Relaxed surfaces of Cu2MnAg (Fm-3m)

Miller indices refer to the conventional cell with roughly a = 6.0 Å. A slab's termination, or an adsorbate's site, needn't be the most stable one. Unless it was free, the lattice is the bulk crystal's, which may come from another functional.

A (110) slab (10 Ag, 20 Cu and 10 Mn atoms), relaxed in r2SCAN:
40
Lattice="7.4073 0 0 2.4691 7.0055 0 0 0 22.9532" pbc="T T F"
Mn 3.704 0 7.2
Ag 6.173 1.751 7.16
Mn 1.235 3.503 7.2
Ag 3.704 5.254 7.16
Cu 1.258 0.886 7.279
Cu 3.681 2.616 7.279
Cu 6.196 4.389 7.279
Cu 8.619 6.119 7.279
Mn 0 0 9.332
Cu 4.946 0.873 9.318
Cu 7.399 2.63 9.318
Mn 4.938 3.503 9.332
Cu 2.477 4.375 9.318
Cu 4.93 6.133 9.318
Ag 2.469 1.751 9.402
Ag 7.407 5.254 9.402
Mn 3.704 0 11.477
Cu 1.206 0.844 11.477
Ag 6.173 1.751 11.477
Cu 3.733 2.659 11.477
Mn 1.235 3.503 11.477
Cu 6.144 4.346 11.477
Ag 3.704 5.254 11.477
Cu 8.671 6.162 11.477
Mn 0 0 13.621
Cu 4.946 0.873 13.635
Ag 2.469 1.751 13.551
Cu 7.399 2.63 13.635
Mn 4.938 3.503 13.621
Cu 2.477 4.375 13.635
Ag 7.407 5.254 13.551
Cu 4.93 6.133 13.635
Cu 1.258 0.886 15.674
Cu 3.681 2.616 15.674
Cu 6.196 4.389 15.674
Cu 8.619 6.119 15.674
Mn 3.704 0 15.753
Ag 6.173 1.751 15.794
Mn 1.235 3.503 15.753
Ag 3.704 5.254 15.794

A (211) slab (18 Ag, 36 Cu and 18 Mn atoms), relaxed in r2SCAN:
72
Lattice="4.2766 0 0 0 21.0164 0 0 0 24.2764" pbc="T T F"
Mn 0 3.318 7.303
Ag 0 8.61 7.292
Mn 0 13.826 7.303
Ag 0 19.118 7.292
Cu 0 0.734 7.503
Cu 0 6.025 7.54
Cu 0 11.242 7.503
Cu 0 16.533 7.54
Cu 2.138 2.054 8.165
Ag 2.138 4.731 8.212
Cu 2.138 12.562 8.165
Ag 2.138 15.24 8.212
Cu 2.138 7.341 8.299
Mn 2.138 10.028 8.31
Cu 2.138 17.849 8.299
Mn 2.138 20.537 8.31
Ag 0 1.979 9.732
Cu 0 4.612 9.682
Mn 0 7.216 9.738
Cu 0 9.855 9.713
Ag 0 12.488 9.732
Cu 0 15.12 9.682
Mn 0 17.724 9.738
Cu 0 20.363 9.713
Cu 2.138 6.09 10.716
Cu 2.138 16.598 10.716
Cu 2.138 0.842 10.762
Cu 2.138 11.35 10.762
Mn 2.138 3.51 10.929
Ag 2.138 8.751 10.9
Mn 2.138 14.018 10.929
Ag 2.138 19.259 10.9
Mn 0 0 12.138
Ag 0 5.254 12.138
Cu 0 7.879 12.126
Mn 0 10.508 12.138
Ag 0 15.762 12.138
Cu 0 18.387 12.126
Cu 0 2.629 12.15
Cu 0 13.137 12.15
Mn 2.138 6.998 13.348
Mn 2.138 17.507 13.348
Ag 2.138 1.758 13.376
Ag 2.138 12.266 13.376
Cu 2.138 9.666 13.515
Cu 2.138 20.175 13.515
Cu 2.138 4.418 13.56
Cu 2.138 14.926 13.56
Mn 0 3.292 14.539
Ag 0 8.529 14.544
Mn 0 13.8 14.539
Ag 0 19.037 14.544
Cu 0 0.653 14.564
Cu 0 5.896 14.594
Cu 0 11.161 14.564
Cu 0 16.404 14.594
Mn 2.138 0.48 15.967
Cu 2.138 3.168 15.977
Mn 2.138 10.988 15.967
Cu 2.138 13.676 15.977
Ag 2.138 5.777 16.064
Cu 2.138 8.454 16.111
Ag 2.138 16.285 16.064
Cu 2.138 18.962 16.111
Cu 0 4.483 16.737
Cu 0 14.992 16.737
Cu 0 9.774 16.773
Cu 0 20.283 16.773
Ag 0 1.898 16.984
Mn 0 7.19 16.974
Ag 0 12.406 16.984
Mn 0 17.698 16.974

A (111) slab (8 Ag, 16 Cu and 8 Mn atoms, net moment 0.6 μB), relaxed in r2SCAN with the first 14 atoms held:
32
Lattice="4.2766 0 0 0 7.4073 0 0 0 28.411" pbc="T T F"
Mn 0 2.469 11.57
Mn 2.138 6.173 11.57
Cu 0 0 12.436
Cu 2.138 3.704 12.436
Ag 2.138 1.235 13.321
Ag 0 4.938 13.321
Cu 0 2.469 14.205
Cu 2.138 6.173 14.205
Mn 0 0 15.072
Mn 2.138 3.704 15.072
Cu 2.138 1.235 15.939
Cu 0 4.938 15.939
Ag 0 2.469 16.824
Ag 2.138 6.173 16.824
Cu 0 0.06 7.477
Mn 2.138 1.462 8.003
Mn 0 4.908 8.162
Cu 2.138 6.368 8.634
Cu 0 2.403 8.956
Ag 2.138 3.819 9.642
Ag 0 7.342 9.942
Cu 2.138 1.33 10.662
Cu 0 4.867 10.759
Cu 2.138 3.744 17.666
Cu 0 7.356 17.749
Mn 2.138 1.273 18.462
Mn 0 4.87 18.686
Cu 2.138 6.237 19.388
Cu 0 2.308 19.566
Ag 2.138 3.762 20.257
Ag 0 7.217 20.402
Cu 2.138 1.219 20.842

A (331) slab (16 Ag, 32 Cu and 16 Mn atoms), relaxed in r2SCAN with the first 22 atoms held:
64
Lattice="8.5532 0 0 2.1383 9.337 0 0 0 25.5153" pbc="T T F"
Cu 2.138 4.426 11.027
Cu 6.415 4.426 11.027
Ag 4.277 2.946 11.368
Ag 8.553 2.946 11.368
Cu 2.138 1.467 11.71
Cu 6.415 1.467 11.71
Mn 0 0 12.063
Mn 4.277 0 12.063
Cu 4.277 7.87 12.416
Cu 8.553 7.87 12.416
Ag 2.138 6.391 12.758
Ag 6.415 6.391 12.758
Cu 4.277 4.911 13.099
Cu 8.553 4.911 13.099
Mn 2.138 3.444 13.452
Mn 6.415 3.444 13.452
Cu 4.277 1.978 13.806
Cu 8.553 1.978 13.806
Ag 2.138 0.498 14.147
Ag 6.415 0.498 14.147
Cu 2.138 8.355 14.489
Cu 6.415 8.355 14.489
Ag 8.338 1.915 7.366
Cu 6.104 0.505 7.68
Cu 1.872 0.311 7.751
Mn 10.343 8.307 7.815
Mn 6.241 8.261 7.974
Cu 4.012 7.052 8.283
Cu 8.316 6.775 8.38
Ag 6.088 5.381 8.488
Ag 2.019 5.434 8.572
Cu 8.345 4.125 8.927
Cu 4.078 3.833 8.958
Cu 4.129 1.235 9.184
Mn 1.894 2.522 9.217
Mn 6.36 2.508 9.287
Cu 8.49 0.863 9.692
Ag 8.376 8.858 10.013
Ag 4.385 8.869 10.093
Cu 6.404 7.213 10.333
Cu 2.115 7.461 10.281
Mn 4.212 5.884 10.631
Mn 8.596 5.902 10.743
Mn 8.511 6.879 14.772
Mn 4.341 6.897 14.884
Cu 6.438 5.32 15.234
Cu 2.15 5.568 15.182
Ag 4.168 3.913 15.423
Ag 8.73 3.923 15.502
Cu 6.478 2.581 15.823
Mn 8.609 0.936 16.228
Mn 4.521 0.922 16.298
Cu 2.286 2.209 16.334
Cu 8.761 8.657 16.588
Cu 4.475 8.948 16.557
Ag 6.534 7.347 16.944
Ag 2.465 7.4 17.027
Cu 8.79 6.006 17.136
Cu 4.541 5.729 17.232
Mn 2.312 4.52 17.541
Mn 6.762 4.474 17.7
Cu 8.864 2.94 17.836
Cu 4.542 3.133 17.764
Ag 6.629 1.53 18.149
